Relaxed structures from a DFT study of these cases:
- a 2-atom Mo cluster on bare α-Al2O3(0001)
- a single Mo adatom on bare α-Al2O3(0001)
- a 3-atom Mo cluster on bare α-Al2O3(0001)
- a 4-atom Mo cluster on bare α-Al2O3(0001)
- a 5-atom Mo cluster on bare α-Al2O3(0001)
- a 6-atom Mo cluster on bare α-Al2O3(0001)

They can include metastable forms and reference structures, such as a clean host or a free molecule. Learned potentials proposed many of the starting structures, and made any amorphous part.

A slab (Al56Mo6O84, net moment 2 μB), relaxed in PBEsol with the first 35 atoms held:
146
Lattice="12.5758 0 0 -6.2879 10.891 0 0 0 25.3" pbc="T T F"
Al 0.001 0 2
Al 8.085 1.556 2
Al 3.594 3.112 2
Al -0.897 4.668 2
Al 7.187 6.224 2
Al 2.696 7.78 2
Al -1.796 9.336 2
O 11.002 0.59 2.137
O 1.299 1.069 2.137
O 3.871 1.453 2.137
O 6.511 2.146 2.137
O 9.383 2.625 2.137
O -0.621 3.009 2.137
O 2.019 3.702 2.137
O 4.892 4.181 2.137
O 7.464 4.565 2.137
O -2.472 5.258 2.137
O 0.401 5.737 2.137
O 2.972 6.121 2.137
O 5.612 6.814 2.137
O -4.091 7.293 2.137
O -1.519 7.677 2.137
O 1.121 8.369 2.137
O 3.994 8.848 2.137
O 6.565 9.233 2.137
O -3.37 9.925 2.137
O -0.498 10.404 2.137
O 2.074 10.789 2.137
Al 5.39 1.038 3.002
Al 0.899 2.593 3.002
Al 8.984 4.149 3.002
Al 4.492 5.705 3.002
Al 0.001 7.261 3.002
Al -4.49 8.817 3.002
Al 3.594 10.373 3.002
Al 2.696 0.52 3.297
Al 10.781 2.072 3.291
Al 6.29 3.631 3.297
Al 1.799 5.189 3.291
Al -2.696 6.743 3.291
Al 5.39 8.298 3.298
Al 0.898 9.853 3.298
O 4.274 0.061 4.303
O 6.794 0.556 4.304
O 9.595 0.926 4.292
O -0.215 1.611 4.288
O 2.304 2.109 4.295
O 5.105 2.49 4.3
O 7.862 3.176 4.293
O 10.376 3.666 4.267
O 0.622 4.041 4.267
O 3.383 4.735 4.29
O 5.888 5.229 4.29
O 8.69 5.606 4.287
O -1.113 6.298 4.268
O 1.407 6.787 4.29
O 4.205 7.162 4.298
O 6.967 7.842 4.297
O -3.096 8.342 4.292
O -0.283 8.718 4.296
O 2.481 9.403 4.294
O 4.998 9.892 4.298
O -4.774 10.266 4.293
Al -0.897 4.669 5.11
Al 8.088 1.557 5.195
Al 3.595 3.116 5.194
Al 7.18 6.218 5.194
Al 2.692 7.787 5.197
Al -1.798 9.33 5.197
Al -6.278 10.889 5.194
Al 5.391 1.036 5.607
Al 0.912 2.587 5.615
Al 8.971 4.149 5.616
Al 4.498 5.708 5.592
Al 0.003 7.272 5.62
Al -4.497 8.82 5.591
Al 3.592 10.363 5.59
O -0.627 3.219 6.425
O -2.283 5.164 6.424
O 0.226 5.622 6.434
O 8.404 0.094 6.548
O 11.169 0.475 6.506
O 1.101 0.964 6.499
O 3.881 1.657 6.514
O 6.685 2.031 6.513
O 9.197 2.507 6.462
O 2.214 3.6 6.467
O 4.708 4.108 6.527
O 7.465 4.79 6.489
O 2.987 6.329 6.505
O 5.777 6.698 6.513
O 8.299 7.207 6.506
O -1.528 7.891 6.474
O 1.311 8.256 6.496
O 3.808 8.764 6.516
O 6.582 9.437 6.514
O -3.22 9.796 6.539
O -0.682 10.309 6.517
Al 10.784 2.081 7.395
Al 1.798 5.193 7.421
Al -2.698 6.729 7.427
Al 2.681 0.532 7.526
Al 6.309 3.639 7.523
Al 5.386 8.299 7.516
Al 0.892 9.832 7.532
Al -0.897 4.669 7.63
Al 0.003 0.034 7.804
Al 8.098 1.59 7.806
Al 3.566 3.111 7.798
Al 7.211 6.204 7.802
Al 2.656 7.766 7.81
Al -1.779 9.307 7.805
O -2.053 3.569 8.51
O 0.637 4.214 8.543
O -1.282 6.192 8.56
O 6.982 0.451 8.667
Al 5.39 1.038 8.723
O 9.64 1.191 8.704
O -0.421 1.589 8.673
O 2.444 2.01 8.66
O 5.106 2.71 8.662
O 7.709 3.114 8.651
O 3.152 4.644 8.675
O 6.086 5.113 8.685
Al 4.493 5.697 8.688
O 8.76 5.789 8.658
O 1.518 6.628 8.668
O 4.199 7.367 8.66
O 6.789 7.74 8.655
O -2.898 8.182 8.693
Al -4.481 8.824 8.67
O -0.268 8.883 8.664
O 2.279 9.289 8.69
O 5.169 9.798 8.655
Al 3.576 10.383 8.668
O -4.777 10.498 8.688
O -2.203 10.845 8.665
Al 0.922 2.563 9.245
Al -0.004 7.279 9.246
Al 8.953 4.154 9.258
Mo -1.478 3.102 10.514
Mo 0.432 4.883 10.56
Mo -1.875 5.801 10.647
Mo 0.032 3.515 12.449
Mo 10.096 4.204 12.396
Mo -0.735 5.715 12.818

A slab (Al56Mo6O84, net moment 2 μB), relaxed in rev-vdW-DF2 with the first 35 atoms held:
146
Lattice="12.5758 0 0 -6.2879 10.891 0 0 0 25.3" pbc="T T F"
Al 0.001 0 2
Al 8.085 1.556 2
Al 3.594 3.112 2
Al -0.897 4.668 2
Al 7.187 6.224 2
Al 2.696 7.78 2
Al -1.796 9.336 2
O 11.002 0.59 2.137
O 1.299 1.069 2.137
O 3.871 1.453 2.137
O 6.511 2.146 2.137
O 9.383 2.625 2.137
O -0.621 3.009 2.137
O 2.019 3.702 2.137
O 4.892 4.181 2.137
O 7.464 4.565 2.137
O -2.472 5.258 2.137
O 0.401 5.737 2.137
O 2.972 6.121 2.137
O 5.612 6.814 2.137
O -4.091 7.293 2.137
O -1.519 7.677 2.137
O 1.121 8.369 2.137
O 3.994 8.848 2.137
O 6.565 9.233 2.137
O -3.37 9.925 2.137
O -0.498 10.404 2.137
O 2.074 10.789 2.137
Al 5.39 1.038 3.002
Al 0.899 2.593 3.002
Al 8.984 4.149 3.002
Al 4.492 5.705 3.002
Al 0.001 7.261 3.002
Al -4.49 8.817 3.002
Al 3.594 10.373 3.002
Al 2.696 0.52 3.305
Al 10.78 2.072 3.298
Al 6.29 3.631 3.305
Al 1.8 5.189 3.299
Al -2.697 6.744 3.299
Al 5.39 8.298 3.307
Al 0.898 9.853 3.306
O 4.273 0.062 4.311
O 6.794 0.555 4.311
O 9.595 0.928 4.303
O -0.215 1.612 4.298
O 2.304 2.11 4.304
O 5.106 2.491 4.308
O 7.863 3.175 4.302
O 10.378 3.665 4.277
O 0.621 4.043 4.277
O 3.382 4.734 4.301
O 5.89 5.228 4.301
O 8.691 5.606 4.297
O -1.114 6.296 4.278
O 1.407 6.786 4.299
O 4.206 7.161 4.307
O 6.967 7.843 4.306
O -3.094 8.341 4.303
O -0.284 8.718 4.305
O 2.479 9.402 4.304
O 4.997 9.892 4.307
O -4.774 10.268 4.304
Al -0.897 4.669 5.124
Al 8.086 1.556 5.206
Al 3.596 3.115 5.205
Al 7.181 6.22 5.205
Al 2.694 7.785 5.208
Al -1.798 9.332 5.208
Al -6.28 10.889 5.205
Al 5.391 1.036 5.627
Al 0.913 2.586 5.63
Al 8.97 4.149 5.631
Al 4.5 5.707 5.614
Al 0.003 7.273 5.634
Al -4.497 8.822 5.614
Al 3.59 10.363 5.613
O -0.624 3.218 6.448
O -2.286 5.162 6.447
O 11.171 0.479 6.524
O 1.103 0.965 6.519
O 3.877 1.658 6.528
O 6.687 2.034 6.528
O 9.2 2.509 6.484
O 2.211 3.602 6.489
O 4.709 4.1 6.543
O 7.465 4.787 6.51
O 0.225 5.625 6.456
O 2.983 6.327 6.523
O 5.782 6.703 6.529
O 8.302 7.203 6.523
O -1.528 7.888 6.496
O 1.308 8.257 6.517
O 3.809 8.757 6.532
O 6.576 9.44 6.53
O -0.68 10.306 6.532
O 8.395 0.098 6.562
O -3.213 9.802 6.553
Al 10.785 2.081 7.416
Al 1.798 5.193 7.443
Al -2.699 6.73 7.448
Al 2.686 0.531 7.54
Al 6.306 3.636 7.537
Al 5.386 8.299 7.529
Al 0.892 9.837 7.546
Al -0.897 4.669 7.654
Al 0.002 0.032 7.824
Al 8.096 1.587 7.825
Al 3.57 3.11 7.818
Al 7.21 6.206 7.822
Al 2.659 7.766 7.83
Al -1.78 9.311 7.824
O -2.053 3.571 8.544
O 0.635 4.212 8.577
O -1.278 6.193 8.593
O 6.979 0.454 8.699
O 9.635 1.188 8.741
O -0.416 1.587 8.7
O 2.446 2.01 8.682
O 5.105 2.705 8.694
O 7.708 3.113 8.673
O 3.157 4.641 8.71
O 6.082 5.116 8.712
O 8.757 5.787 8.684
O 1.518 6.633 8.695
O 4.199 7.365 8.691
O 6.791 7.741 8.687
O -2.898 8.188 8.729
O -0.268 8.885 8.685
O 2.283 9.291 8.717
O 5.169 9.798 8.688
O -4.777 10.493 8.715
O -2.199 10.846 8.697
Al 5.39 1.038 8.837
Al 4.492 5.698 8.809
Al -4.483 8.822 8.795
Al 3.579 10.383 8.795
Al 0.927 2.559 9.273
Al 8.946 4.152 9.284
Al -0.001 7.286 9.275
Mo -1.484 3.092 10.563
Mo 0.441 4.885 10.611
Mo -1.88 5.81 10.696
Mo 0.036 3.508 12.511
Mo 10.081 4.205 12.457
Mo -0.736 5.721 12.887
